Relaxed structures from a DFT study of an adatom of H on free-standing monolayer 1T-ZrSe2

They can include metastable forms and reference structures, such as a clean host or a free molecule. Learned potentials proposed many of the starting structures, and made any amorphous part.

A slab (HSe72Zr36, charge +1), relaxed in HSE06:
109
Lattice="22.7534 0 0 -11.3767 19.705 0 0 0 19" pbc="T T F"
Se 1.989 1.149 7.707
Se 5.706 1.111 7.813
Se 9.483 1.111 7.827
Se 13.262 1.11 7.832
Se 17.022 1.12 7.811
Se 20.832 1.063 7.805
Se 0.014 4.382 7.794
Se 3.815 4.385 7.815
Se 7.598 4.386 7.845
Se 15.16 4.384 7.843
Se 18.944 4.376 7.809
Se -1.905 7.662 7.794
Se 1.91 7.661 7.803
Se 5.703 7.656 7.827
Se 13.267 7.659 7.846
Se 17.053 7.658 7.824
Se -3.799 10.943 7.802
Se -0.003 10.945 7.793
Se 3.804 10.939 7.805
Se 7.592 10.93 7.83
Se 11.377 10.936 7.841
Se 15.16 10.938 7.822
Se -5.693 14.224 7.792
Se -1.899 14.23 7.792
Se 1.895 14.231 7.788
Se 5.698 14.217 7.798
Se 9.481 14.182 7.809
Se 13.263 14.217 7.805
Se -7.574 17.526 7.791
Se -3.786 17.528 7.802
Se -0.001 17.53 7.806
Se 3.785 17.532 7.799
Se 7.607 17.529 7.821
Se 11.336 17.51 7.804
Se 11.378 4.385 7.854
Se 9.487 7.66 7.853
Zr 0.181 0.104 9.126
Zr 18.873 0.053 9.32
Zr -1.897 3.297 9.338
Zr -0.009 6.586 9.342
Zr 9.482 16.317 9.319
Zr -9.47 16.413 9.335
Zr -5.678 16.404 9.339
Zr 5.678 16.414 9.332
Zr 7.62 0.002 9.378
Zr 11.377 0 9.388
Zr 15.133 -0.001 9.394
Zr 5.707 3.295 9.405
Zr 9.486 3.292 9.416
Zr 13.265 3.292 9.419
Zr 17.047 3.318 9.409
Zr 1.934 3.363 9.38
Zr -3.791 6.576 9.368
Zr 3.811 6.598 9.379
Zr 7.594 6.569 9.416
Zr 11.379 6.569 9.423
Zr 15.165 6.577 9.405
Zr 9.483 9.841 9.417
Zr 13.279 9.844 9.403
Zr -5.686 9.854 9.377
Zr -1.897 9.858 9.36
Zr 1.891 9.859 9.353
Zr 5.688 9.853 9.387
Zr -7.577 13.133 9.365
Zr -3.787 13.132 9.359
Zr -0.002 13.135 9.353
Zr 3.782 13.137 9.351
Zr 7.566 13.105 9.392
Zr 11.397 13.104 9.405
Zr -1.893 16.413 9.353
Zr 1.891 16.412 9.351
Zr -7.497 19.698 9.377
Se 0.016 2.126 10.854
Se 3.79 2.187 10.928
Se 18.98 2.185 10.92
Se -1.885 5.459 10.915
Se 1.884 5.479 10.937
Se -3.783 8.757 10.931
Se -0.001 8.755 10.917
Se 3.779 8.761 10.941
Se -1.894 12.043 10.921
Se 1.893 12.044 10.917
Se 5.671 12.046 10.943
Se -5.685 12.051 10.93
Se -7.591 15.342 10.912
Se -3.796 15.327 10.916
Se 0 15.322 10.917
Se 3.795 15.328 10.911
Se 7.576 15.326 10.916
Se 11.383 15.344 10.917
Se -5.69 18.596 10.935
Se -1.9 18.596 10.941
Se 1.89 18.593 10.944
Se 5.685 18.603 10.917
Se -9.526 18.654 10.852
Se 7.585 2.177 10.96
Se 11.376 2.178 10.968
Se 15.172 2.184 10.961
Se 5.679 5.48 10.96
Se 9.479 5.473 10.982
Se 13.28 5.477 10.978
Se 17.08 5.481 10.96
Se 7.575 8.763 10.967
Se 11.383 8.763 10.977
Se 15.181 8.765 10.961
Se 9.478 12.047 10.958
Se 13.288 12.052 10.957
Se 9.218 18.456 11.153
H 10.501 19.191 11.293

A slab (HSe72Zr36, net moment 1 μB), relaxed in HSE06:
109
Lattice="22.7534 0 0 -11.3767 19.705 0 0 0 19" pbc="T T F"
Se 1.983 1.143 7.265
Se 5.712 1.111 7.341
Se 9.482 1.106 7.34
Se 13.252 1.11 7.341
Se 16.981 1.143 7.265
Se 20.858 1.066 7.33
Se 0.019 4.385 7.313
Se 3.819 4.389 7.341
Se 15.144 4.389 7.34
Se 18.944 4.385 7.313
Se -1.895 7.665 7.312
Se 1.908 7.663 7.331
Se 5.7 7.657 7.339
Se 13.264 7.656 7.337
Se 17.056 7.662 7.33
Se -3.791 10.947 7.323
Se 0.002 10.947 7.324
Se 3.798 10.938 7.331
Se 7.589 10.92 7.339
Se 11.375 10.919 7.338
Se 15.166 10.937 7.328
Se 9.481 14.133 7.264
Se -5.684 14.23 7.311
Se -1.895 14.232 7.324
Se 1.895 14.23 7.313
Se 5.692 14.212 7.313
Se 13.271 14.212 7.311
Se -7.567 17.527 7.312
Se -3.785 17.524 7.331
Se -0.004 17.524 7.332
Se 3.779 17.528 7.314
Se 7.609 17.529 7.329
Se 11.355 17.528 7.328
Se 7.593 4.383 7.36
Se 11.37 4.382 7.359
Se 9.482 7.654 7.359
Zr 0.165 0.093 8.772
Zr 18.797 0.094 8.773
Zr -1.894 3.288 8.84
Zr 9.481 16.232 8.771
Zr -9.476 16.417 8.838
Zr 5.684 16.418 8.841
Zr 3.856 0 8.902
Zr 7.602 0 8.905
Zr 11.36 0.001 8.906
Zr 15.106 0.001 8.903
Zr 1.931 3.337 8.903
Zr 5.706 3.293 8.925
Zr 9.482 3.29 8.929
Zr 13.258 3.293 8.925
Zr 17.034 3.338 8.902
Zr -3.786 6.576 8.877
Zr -0.004 6.576 8.877
Zr 3.802 6.582 8.905
Zr 7.59 6.565 8.929
Zr 11.373 6.565 8.928
Zr 15.161 6.582 8.903
Zr 5.682 9.837 8.904
Zr 9.482 9.834 8.923
Zr 13.282 9.837 8.901
Zr -5.683 9.854 8.885
Zr -1.895 9.855 8.886
Zr 1.893 9.854 8.887
Zr -7.573 13.136 8.875
Zr -3.787 13.134 8.886
Zr -0.001 13.134 8.887
Zr 3.784 13.136 8.877
Zr 7.556 13.081 8.901
Zr 11.409 13.081 8.9
Zr -5.683 16.411 8.877
Zr -1.896 16.416 8.887
Zr 1.892 16.411 8.879
Se 9.482 18.61 10.274
Se 0.007 2.179 10.412
Se 18.956 2.18 10.412
Se -1.895 5.457 10.431
Se -3.789 8.755 10.447
Se -0.002 8.755 10.447
Se -5.688 12.045 10.446
Se 1.898 12.045 10.448
Se -7.597 15.333 10.43
Se -3.794 15.324 10.448
Se 0.005 15.324 10.449
Se 3.808 15.333 10.432
Se 7.598 15.326 10.411
Se 11.367 15.325 10.41
Se -9.485 18.619 10.411
Se 5.695 18.62 10.412
Se 3.797 2.191 10.463
Se 7.587 2.181 10.483
Se 11.376 2.181 10.483
Se 15.167 2.191 10.463
Se 1.89 5.482 10.47
Se 5.683 5.479 10.482
Se 9.482 5.474 10.5
Se 13.281 5.479 10.482
Se 17.074 5.482 10.47
Se 3.783 8.764 10.467
Se 7.578 8.761 10.482
Se 11.386 8.761 10.481
Se 15.181 8.764 10.465
Se -1.895 12.041 10.455
Se 5.679 12.044 10.47
Se 9.482 12.038 10.461
Se 13.285 12.044 10.468
Se -5.684 18.598 10.47
Se -1.895 18.597 10.468
Se 1.894 18.599 10.471
H 9.486 18.607 11.736

A slab (HSe72Zr36, net moment 1 μB), relaxed in HSE06:
109
Lattice="22.7534 0 0 -11.3767 19.705 0 0 0 19" pbc="T T F"
Se 11.377 17.436 7.711
Se 1.884 1.119 7.806
Se 5.696 1.106 7.806
Se 9.482 1.102 7.817
Se 13.269 1.102 7.815
Se 17.057 1.105 7.8
Se 20.871 1.118 7.802
Se 0.001 4.352 7.817
Se 3.835 4.399 7.796
Se 7.592 4.382 7.827
Se 11.376 4.383 7.825
Se 15.161 4.382 7.821
Se 18.92 4.398 7.79
Se -1.908 7.661 7.8
Se 1.91 7.661 7.802
Se 5.703 7.663 7.823
Se 9.484 7.659 7.833
Se 13.268 7.659 7.831
Se 17.051 7.663 7.818
Se -3.8 10.943 7.802
Se 0.001 10.947 7.794
Se 3.801 10.942 7.804
Se 7.593 10.94 7.809
Se 11.376 10.938 7.819
Se 15.161 10.941 7.807
Se -5.692 14.223 7.801
Se -1.895 14.232 7.8
Se 1.896 14.231 7.8
Se 5.692 14.222 7.801
Se 9.485 14.213 7.803
Se 13.268 14.214 7.804
Se -7.588 17.505 7.787
Se -3.79 17.519 7.795
Se 0 17.519 7.803
Se 3.79 17.517 7.792
Se 7.588 17.503 7.784
Zr 11.376 19.52 9.17
Zr 1.99 3.333 9.314
Zr 20.763 3.331 9.31
Zr 0 6.574 9.341
Zr -5.681 16.42 9.348
Zr 5.68 16.42 9.345
Zr -7.577 19.699 9.341
Zr 7.578 19.699 9.336
Zr 5.723 3.283 9.398
Zr 9.489 3.286 9.39
Zr 13.264 3.286 9.387
Zr 17.031 3.283 9.391
Zr -3.81 6.598 9.385
Zr 3.81 6.598 9.389
Zr 7.594 6.574 9.4
Zr 11.377 6.573 9.398
Zr 15.161 6.574 9.396
Zr -5.692 9.855 9.378
Zr -1.894 9.857 9.358
Zr 1.894 9.858 9.359
Zr 5.692 9.855 9.381
Zr 9.485 9.85 9.393
Zr 13.27 9.85 9.392
Zr -3.789 13.136 9.359
Zr 0 13.135 9.363
Zr 3.79 13.136 9.36
Zr 7.575 13.115 9.368
Zr 11.377 13.123 9.385
Zr 15.179 13.115 9.368
Zr -9.443 16.361 9.374
Zr -1.894 16.417 9.365
Zr 1.894 16.417 9.364
Zr 9.443 16.36 9.372
Zr -3.788 19.7 9.365
Zr 0 19.701 9.372
Zr 3.789 19.7 9.36
Se 3.782 2.181 10.923
Se 11.378 2.181 10.95
Se 15.169 2.177 10.948
Se 18.97 2.181 10.918
Se -1.896 5.475 10.914
Se 1.896 5.478 10.917
Se 17.066 5.476 10.945
Se -3.785 8.767 10.945
Se 0 8.751 10.919
Se 3.785 8.768 10.948
Se -1.895 12.042 10.923
Se 1.895 12.043 10.924
Se 9.474 12.048 10.944
Se 13.28 12.048 10.943
Se -5.682 12.051 10.935
Se 5.683 12.053 10.936
Se -7.578 15.331 10.939
Se -3.796 15.329 10.924
Se 0.001 15.326 10.929
Se 3.797 15.33 10.922
Se 7.578 15.333 10.938
Se 11.376 15.326 10.93
Se -9.528 18.624 10.869
Se -5.702 18.612 10.917
Se -1.9 18.607 10.93
Se 1.902 18.608 10.928
Se 5.702 18.613 10.912
Se 9.526 18.625 10.867
Se 7.586 2.177 10.953
Se 5.688 5.477 10.951
Se 9.483 5.471 10.958
Se 13.273 5.47 10.956
Se 7.58 8.765 10.956
Se 11.378 8.762 10.963
Se 15.174 8.764 10.953
Se 0.001 2.469 11.132
H 0.018 0.985 11.289

A slab (HSe72Zr36, charge -1), relaxed in r2SCAN+rVV10:
109
Lattice="22.7573 0 0 -11.3786 19.7084 0 0 0 19" pbc="T T F"
Se 1.879 1.105 7.649
Se 5.673 1.09 7.6
Se 9.481 1.089 7.574
Se 13.29 1.09 7.596
Se 17.086 1.106 7.648
Se 3.762 4.367 7.633
Se 7.577 4.371 7.574
Se 11.386 4.371 7.573
Se 15.201 4.367 7.631
Se -1.897 7.646 7.649
Se 1.868 7.646 7.633
Se 17.095 7.647 7.633
Se 5.668 7.653 7.578
Se 9.481 7.661 7.556
Se 13.295 7.654 7.578
Se -3.782 10.939 7.601
Se -0.013 10.939 7.6
Se 3.78 10.947 7.575
Se 15.184 10.948 7.577
Se 7.582 10.952 7.557
Se 11.382 10.953 7.558
Se -5.685 14.238 7.578
Se -1.898 14.231 7.58
Se 1.891 14.237 7.575
Se 5.685 14.246 7.575
Se 13.279 14.246 7.577
Se 9.482 14.259 7.579
Se -7.589 17.534 7.601
Se -3.797 17.521 7.58
Se 0.001 17.52 7.578
Se 3.796 17.534 7.597
Se 7.589 17.553 7.632
Se 11.376 17.551 7.634
Se 20.86 1.182 7.791
Se -0.076 4.337 7.791
Se 19.039 4.337 7.791
Zr 7.583 0.004 9.148
Zr 11.381 0.005 9.146
Zr 9.482 3.286 9.132
Zr 7.582 6.566 9.122
Zr 11.382 6.566 9.121
Zr 5.683 9.853 9.123
Zr 9.481 9.855 9.116
Zr 13.281 9.853 9.123
Zr -7.586 13.139 9.136
Zr 0.001 13.135 9.148
Zr 3.792 13.14 9.133
Zr 7.583 13.145 9.123
Zr 11.38 13.144 9.124
Zr -5.694 16.425 9.15
Zr -1.897 16.424 9.139
Zr 1.9 16.425 9.146
Zr -0.013 0.029 9.247
Zr 3.782 0.008 9.197
Zr 15.182 0.007 9.191
Zr 18.978 0.026 9.248
Zr 1.864 3.283 9.247
Zr 5.673 3.282 9.159
Zr 13.291 3.284 9.156
Zr 17.1 3.28 9.248
Zr -3.776 6.544 9.248
Zr -0.018 6.547 9.248
Zr 3.78 6.561 9.179
Zr 15.185 6.561 9.178
Zr -5.68 9.842 9.161
Zr -1.899 9.843 9.195
Zr 1.886 9.843 9.159
Zr -3.795 13.136 9.15
Zr -9.488 16.44 9.161
Zr 5.694 16.439 9.159
Zr 9.483 16.438 9.18
Zr -1.897 3.286 9.622
Se 7.6 2.19 10.709
Se 11.364 2.189 10.707
Se 5.711 5.481 10.717
Se 9.482 5.48 10.69
Se 13.253 5.48 10.715
Se 3.808 8.776 10.717
Se 7.59 8.762 10.683
Se 11.374 8.762 10.683
Se 15.155 8.775 10.718
Se 5.693 12.043 10.692
Se 9.481 12.039 10.684
Se 13.27 12.042 10.693
Se -5.696 12.058 10.711
Se -1.896 12.068 10.725
Se 1.902 12.058 10.709
Se -7.578 15.318 10.711
Se -3.789 15.332 10.709
Se -0.003 15.332 10.707
Se 3.784 15.318 10.708
Se 7.579 15.308 10.717
Se 11.384 15.308 10.719
Se -5.669 18.603 10.725
Se -1.896 18.611 10.707
Se 1.876 18.603 10.721
Se 3.846 2.179 10.766
Se 15.118 2.178 10.764
Se 1.933 5.497 10.799
Se 17.03 5.497 10.799
Se -3.809 8.812 10.767
Se 0.016 8.811 10.766
Se -9.446 18.574 10.767
Se 5.652 18.574 10.764
Se 9.482 18.572 10.799
Se 0.182 2.085 10.918
Se 18.783 2.086 10.917
Se -1.897 5.685 10.918
H -1.891 3.285 11.444

A slab (HSe72Zr36, charge -1), relaxed in HSE06:
109
Lattice="22.7534 0 0 -11.3767 19.705 0 0 0 19" pbc="T T F"
Se 1.88 1.105 7.646
Se 5.674 1.09 7.595
Se 9.48 1.088 7.57
Se 13.288 1.09 7.591
Se 17.085 1.106 7.644
Se 3.763 4.365 7.631
Se 7.576 4.369 7.571
Se 11.385 4.37 7.57
Se 15.201 4.365 7.629
Se -1.895 7.641 7.648
Se 1.868 7.643 7.633
Se 17.094 7.644 7.631
Se 5.667 7.651 7.576
Se 9.481 7.658 7.553
Se 13.295 7.652 7.576
Se -3.78 10.936 7.595
Se -0.011 10.936 7.595
Se 3.78 10.944 7.572
Se 7.581 10.949 7.554
Se 11.382 10.95 7.555
Se 15.182 10.945 7.574
Se -5.683 14.234 7.573
Se -1.896 14.228 7.574
Se 1.891 14.234 7.569
Se 5.685 14.242 7.57
Se 13.278 14.243 7.574
Se 9.482 14.255 7.576
Se -7.587 17.53 7.596
Se -3.795 17.517 7.574
Se 0.003 17.517 7.572
Se 3.797 17.53 7.591
Se 7.589 17.55 7.629
Se 11.376 17.548 7.631
Se 20.858 1.186 7.795
Se -0.078 4.334 7.797
Se 19.041 4.333 7.795
Zr 7.583 0.003 9.141
Zr 11.38 0.004 9.138
Zr 9.481 3.283 9.125
Zr 13.291 3.281 9.15
Zr 7.581 6.563 9.116
Zr 11.381 6.564 9.116
Zr 5.683 9.851 9.117
Zr 9.481 9.852 9.11
Zr 13.28 9.85 9.118
Zr -7.583 13.136 9.129
Zr -3.793 13.133 9.142
Zr 0.002 13.132 9.14
Zr 3.792 13.137 9.125
Zr 7.583 13.142 9.116
Zr 11.38 13.141 9.118
Zr -5.692 16.421 9.142
Zr -1.896 16.421 9.129
Zr 1.9 16.421 9.138
Zr -0.012 0.031 9.242
Zr 3.783 0.006 9.188
Zr 15.179 0.006 9.183
Zr 18.976 0.029 9.243
Zr 1.862 3.28 9.244
Zr 5.671 3.28 9.153
Zr 17.1 3.279 9.244
Zr -3.771 6.54 9.245
Zr -0.019 6.543 9.247
Zr 3.78 6.56 9.175
Zr 15.183 6.559 9.173
Zr -5.676 9.838 9.155
Zr -1.897 9.841 9.187
Zr 1.885 9.839 9.154
Zr -9.486 16.438 9.155
Zr 5.695 16.437 9.15
Zr 9.482 16.434 9.173
Zr -1.895 3.284 9.638
Se 7.601 2.187 10.699
Se 11.363 2.187 10.697
Se 5.711 5.479 10.709
Se 9.481 5.477 10.681
Se 13.252 5.478 10.707
Se 3.809 8.774 10.709
Se 7.589 8.76 10.674
Se 11.373 8.759 10.674
Se 15.154 8.773 10.709
Se 5.692 12.04 10.682
Se 9.48 12.036 10.674
Se 13.269 12.04 10.685
Se -5.693 12.055 10.701
Se -1.895 12.065 10.713
Se 1.902 12.057 10.699
Se -7.574 15.315 10.701
Se -3.787 15.328 10.697
Se -0.002 15.329 10.695
Se 3.783 15.315 10.697
Se 7.578 15.305 10.707
Se 11.383 15.305 10.709
Se -5.667 18.599 10.714
Se -1.895 18.606 10.696
Se 1.877 18.598 10.71
Se 3.849 2.176 10.757
Se 15.114 2.175 10.754
Se 1.934 5.494 10.792
Se 17.028 5.494 10.79
Se -3.807 8.812 10.757
Se 0.017 8.812 10.758
Se -9.441 18.569 10.757
Se 5.649 18.569 10.754
Se 9.481 18.568 10.789
Se 0.194 2.078 10.914
Se 18.771 2.079 10.914
Se -1.897 5.694 10.917
H -1.89 3.283 11.447

A slab (HSe72Zr36, charge -2, net moment 1 μB), relaxed in r2SCAN+rVV10:
109
Lattice="22.7573 0 0 -11.3786 19.7084 0 0 0 19" pbc="T T F"
Se 1.975 1.139 7.255
Se 5.712 1.111 7.323
Se 9.485 1.108 7.321
Se 13.258 1.114 7.322
Se 16.994 1.142 7.253
Se 20.865 1.073 7.326
Se 0.02 4.384 7.305
Se 3.819 4.389 7.328
Se 7.596 4.385 7.342
Se 11.376 4.387 7.345
Se 15.151 4.391 7.329
Se 18.95 4.385 7.308
Se -1.895 7.668 7.3
Se 1.909 7.666 7.314
Se 5.702 7.663 7.323
Se 9.487 7.661 7.343
Se 13.27 7.663 7.327
Se 17.062 7.667 7.318
Se 3.802 10.944 7.32
Se 7.594 10.926 7.334
Se 11.38 10.926 7.334
Se 15.17 10.945 7.327
Se -3.792 10.951 7.316
Se 0.003 10.951 7.315
Se 9.486 14.146 7.256
Se -5.687 14.235 7.307
Se -1.894 14.237 7.311
Se 1.898 14.236 7.301
Se 5.697 14.219 7.304
Se 13.276 14.22 7.31
Se -7.571 17.529 7.311
Se -3.787 17.526 7.322
Se -0.001 17.527 7.318
Se 3.783 17.531 7.307
Se 7.608 17.529 7.325
Se 11.366 17.529 7.331
Zr 0.164 0.089 8.786
Zr 18.808 0.088 8.783
Zr -1.893 3.289 8.844
Zr 9.487 16.244 8.782
Zr 5.688 16.421 8.845
Zr 3.857 0.003 8.9
Zr 7.606 0.001 8.897
Zr 11.367 0.001 8.896
Zr 15.116 0.004 8.896
Zr 1.932 3.331 8.898
Zr 5.709 3.293 8.913
Zr 9.487 3.289 8.917
Zr 13.263 3.294 8.915
Zr 17.039 3.332 8.899
Zr -3.786 6.575 8.875
Zr 0 6.575 8.873
Zr 3.805 6.582 8.896
Zr 7.594 6.567 8.919
Zr 11.379 6.567 8.922
Zr 15.168 6.582 8.9
Zr 5.686 9.842 8.899
Zr 9.487 9.838 8.92
Zr 13.287 9.842 8.904
Zr -5.682 9.856 8.887
Zr -1.893 9.856 8.882
Zr 1.896 9.857 8.881
Zr -7.574 13.14 8.884
Zr -3.788 13.139 8.886
Zr 0.002 13.14 8.882
Zr 3.789 13.141 8.877
Zr 7.564 13.09 8.901
Zr 11.41 13.089 8.905
Zr -9.474 16.42 8.854
Zr -5.682 16.418 8.881
Zr -1.893 16.421 8.884
Zr 1.896 16.419 8.875
Se 9.483 18.614 10.282
Se 0.011 2.184 10.422
Se 18.962 2.182 10.422
Se -1.892 5.46 10.44
Se -3.785 8.756 10.45
Se 0.002 8.756 10.449
Se -7.59 15.335 10.445
Se 0.007 15.327 10.449
Se 3.807 15.335 10.439
Se 7.599 15.328 10.423
Se 11.371 15.328 10.428
Se -9.479 18.623 10.431
Se 5.694 18.621 10.426
Se 3.804 2.194 10.466
Se 7.592 2.181 10.478
Se 11.38 2.18 10.48
Se 15.169 2.192 10.464
Se 1.895 5.48 10.474
Se 5.686 5.478 10.482
Se 9.486 5.471 10.498
Se 13.285 5.477 10.486
Se 17.08 5.48 10.477
Se 3.785 8.764 10.464
Se 7.581 8.76 10.482
Se 11.391 8.76 10.483
Se 15.188 8.763 10.471
Se -5.683 12.044 10.459
Se -1.891 12.041 10.459
Se 1.9 12.044 10.454
Se 5.683 12.044 10.477
Se 9.485 12.036 10.474
Se 13.289 12.043 10.483
Se -3.789 15.327 10.454
Se -5.68 18.604 10.478
Se -1.892 18.6 10.471
Se 1.897 18.603 10.475
H 9.472 18.602 11.747

A slab (HSe72Zr36, charge -2, net moment 1 μB), relaxed in r2SCAN+rVV10:
109
Lattice="22.7573 0 0 -11.3786 19.7084 0 0 0 19" pbc="T T F"
Se 5.659 1.085 7.635
Se 9.475 1.09 7.579
Se 13.282 1.089 7.585
Se 17.096 1.084 7.638
Se 3.766 4.366 7.637
Se 7.564 4.371 7.588
Se 11.378 4.378 7.561
Se 15.19 4.37 7.588
Se 18.99 4.364 7.636
Se -1.884 7.656 7.606
Se 1.883 7.656 7.611
Se 5.677 7.665 7.583
Se 9.475 7.669 7.566
Se 13.278 7.667 7.56
Se 17.079 7.663 7.583
Se 0.001 10.948 7.583
Se -3.787 10.953 7.582
Se 3.785 10.954 7.587
Se 7.579 10.961 7.577
Se 11.376 10.974 7.582
Se 15.175 10.96 7.573
Se -1.899 14.237 7.584
Se 1.899 14.236 7.584
Se -5.692 14.25 7.595
Se 5.689 14.252 7.606
Se 9.481 14.268 7.631
Se 13.27 14.269 7.63
Se -7.605 17.532 7.647
Se -3.806 17.517 7.595
Se 0 17.516 7.582
Se 3.807 17.516 7.602
Se -0.001 4.363 7.657
Se 7.602 17.532 7.655
Se 1.821 1.058 7.79
Se 20.932 1.056 7.793
Se 11.375 17.606 7.786
Zr 11.379 0.002 9.142
Zr 9.479 3.284 9.134
Zr 13.278 3.284 9.135
Zr 7.58 6.572 9.136
Zr 11.377 6.572 9.126
Zr 15.176 6.571 9.133
Zr -5.689 9.855 9.14
Zr 5.689 9.855 9.147
Zr 9.479 9.861 9.131
Zr 13.276 9.86 9.128
Zr 0.001 13.139 9.148
Zr 3.764 -0.001 9.246
Zr 7.571 -0.001 9.162
Zr 15.186 -0.002 9.168
Zr 5.679 3.281 9.186
Zr 17.08 3.28 9.189
Zr -3.782 6.559 9.169
Zr 0.001 6.56 9.205
Zr 3.783 6.56 9.173
Zr -1.897 9.852 9.159
Zr 1.899 9.852 9.161
Zr -3.796 13.139 9.151
Zr 3.798 13.139 9.158
Zr -7.592 13.153 9.158
Zr 7.59 13.152 9.166
Zr 11.377 13.153 9.177
Zr -5.701 16.429 9.191
Zr -1.899 16.426 9.152
Zr 1.897 16.426 9.156
Zr 5.698 16.429 9.2
Zr -9.497 16.452 9.245
Zr 18.993 -0.001 9.253
Zr -1.878 3.263 9.253
Zr 1.881 3.263 9.256
Zr 9.492 16.451 9.252
Zr 0 0.002 9.617
Se 7.607 2.194 10.73
Se 11.38 2.194 10.702
Se 15.151 2.195 10.732
Se 5.706 5.488 10.729
Se 9.488 5.478 10.7
Se 13.272 5.478 10.694
Se 17.053 5.491 10.73
Se -3.799 8.774 10.724
Se 0 8.781 10.736
Se 3.799 8.774 10.73
Se 7.593 8.757 10.704
Se 11.38 8.756 10.698
Se 15.168 8.758 10.699
Se -5.682 12.034 10.713
Se -1.895 12.048 10.72
Se 1.894 12.047 10.72
Se 5.682 12.034 10.725
Se 9.48 12.025 10.723
Se 13.281 12.025 10.722
Se -3.774 15.318 10.725
Se -0.001 15.326 10.721
Se 3.776 15.318 10.732
Se -1.883 18.612 10.715
Se 1.882 18.612 10.721
Se 3.831 2.207 10.804
Se 18.93 2.21 10.806
Se -1.913 5.525 10.776
Se 1.913 5.526 10.781
Se -7.548 15.289 10.768
Se 7.55 15.289 10.777
Se 11.382 15.285 10.799
Se -5.637 18.601 10.768
Se 5.639 18.603 10.773
Se 0.001 2.4 10.927
Se -9.301 18.508 10.915
Se 9.304 18.509 10.923
H 0.006 0.002 11.44

A slab (HSe72Zr36, net moment 1 μB), relaxed in HSE06:
109
Lattice="22.7534 0 0 -11.3767 19.705 0 0 0 19" pbc="T T F"
Se 9.48 7.659 7.549
Se 7.58 10.951 7.546
Se 11.381 10.951 7.548
Se 1.876 1.107 7.647
Se 5.675 1.091 7.589
Se 9.482 1.091 7.568
Se 13.289 1.093 7.595
Se 3.76 4.364 7.63
Se 7.578 4.37 7.568
Se 11.386 4.37 7.572
Se 15.202 4.364 7.637
Se 1.864 7.64 7.63
Se 5.665 7.65 7.57
Se 17.095 7.642 7.635
Se 13.294 7.651 7.575
Se -3.782 10.935 7.593
Se -0.015 10.935 7.589
Se 3.778 10.943 7.562
Se 15.182 10.944 7.57
Se -5.683 14.234 7.566
Se -1.898 14.229 7.569
Se 1.888 14.237 7.562
Se 5.685 14.246 7.562
Se 13.277 14.243 7.566
Se 9.481 14.26 7.569
Se -7.587 17.531 7.588
Se -3.795 17.518 7.569
Se 0.002 17.52 7.57
Se 3.795 17.536 7.59
Se 7.588 17.556 7.63
Se 11.374 17.552 7.629
Se 17.085 1.11 7.654
Se -1.898 7.638 7.653
Se 20.856 1.186 7.803
Se -0.079 4.334 7.803
Se 19.039 4.333 7.807
Zr 7.583 0.003 9.137
Zr 11.38 0.004 9.14
Zr 5.672 3.281 9.15
Zr 9.481 3.285 9.126
Zr 7.581 6.564 9.112
Zr 11.381 6.565 9.115
Zr 1.885 9.838 9.146
Zr 5.683 9.85 9.109
Zr 9.481 9.853 9.103
Zr 13.279 9.85 9.114
Zr -7.584 13.136 9.123
Zr -3.794 13.132 9.138
Zr 0.002 13.132 9.134
Zr 3.792 13.137 9.115
Zr 7.583 13.142 9.109
Zr 11.38 13.142 9.111
Zr -9.486 16.437 9.147
Zr -5.692 16.421 9.136
Zr -1.895 16.42 9.126
Zr 1.901 16.421 9.135
Zr 5.695 16.437 9.146
Zr -0.011 0.031 9.249
Zr 3.784 0.005 9.18
Zr 15.179 0.007 9.187
Zr 1.864 3.279 9.25
Zr 13.29 3.283 9.156
Zr 3.781 6.56 9.172
Zr 15.182 6.56 9.177
Zr -5.678 9.838 9.155
Zr -1.897 9.84 9.187
Zr 9.482 16.434 9.171
Zr 18.975 0.03 9.256
Zr 17.099 3.28 9.26
Zr -3.772 6.541 9.258
Zr -0.02 6.543 9.256
Zr -1.893 3.282 9.645
Se 7.601 2.185 10.699
Se 11.362 2.185 10.702
Se 5.713 5.477 10.707
Se 9.481 5.478 10.682
Se 13.249 5.479 10.712
Se 3.81 8.775 10.704
Se 7.589 8.761 10.67
Se 11.371 8.762 10.673
Se 15.152 8.776 10.711
Se 5.692 12.04 10.675
Se 9.481 12.036 10.669
Se 13.269 12.04 10.68
Se -5.693 12.056 10.699
Se -1.893 12.066 10.712
Se 1.905 12.056 10.692
Se -7.572 15.313 10.696
Se -3.786 15.327 10.695
Se -0.002 15.326 10.693
Se 3.784 15.311 10.692
Se 7.578 15.303 10.704
Se 11.386 15.303 10.705
Se -5.664 18.596 10.71
Se -1.895 18.603 10.696
Se 1.876 18.595 10.713
Se 3.855 2.171 10.756
Se 15.11 2.172 10.764
Se 1.94 5.494 10.796
Se 17.023 5.498 10.801
Se -3.807 8.816 10.763
Se 0.02 8.815 10.759
Se -9.433 18.564 10.755
Se 5.648 18.563 10.759
Se 9.485 18.562 10.796
Se 0.2 2.074 10.922
Se 18.772 2.078 10.926
Se -1.895 5.692 10.925
H -1.883 3.277 11.454
